Relaxed surfaces of TaHf2Se6 (P-31m)

Miller indices refer to the conventional cell with roughly a = 6.3 Å, c = 6.2 Å. A slab's termination, or an adsorbate's site, needn't be the most stable one. Unless it was free, the lattice is the bulk crystal's, which may come from another functional.

A (0001) slab (6 Hf, 18 Se and 3 Ta atoms), relaxed in r2SCAN+rVV10:
27
Lattice="6.3253 0 0 -3.1626 5.4779 0 0 0 30.6264" pbc="T T F"
Se 4.265 0 7.489
Se 1.03 1.784 7.489
Se -2.133 3.694 7.489
Ta 0 0 9.099
Hf 3.163 1.826 9.075
Hf 0 3.652 9.075
Se 2.066 0 10.673
Se -1.033 1.79 10.673
Se 2.129 3.688 10.673
Se 4.262 0 13.721
Se 1.032 1.787 13.721
Se -2.131 3.691 13.721
Ta 0 0 15.313
Hf 3.163 1.826 15.313
Hf 0 3.652 15.313
Se 2.063 0 16.905
Se -1.032 1.787 16.905
Se 2.131 3.691 16.905
Se 4.259 0 19.953
Se 1.033 1.79 19.953
Se -2.129 3.688 19.953
Ta 0 0 21.528
Hf 3.163 1.826 21.552
Hf 0 3.652 21.552
Se 2.06 0 23.137
Se -1.03 1.784 23.137
Se 2.133 3.694 23.137
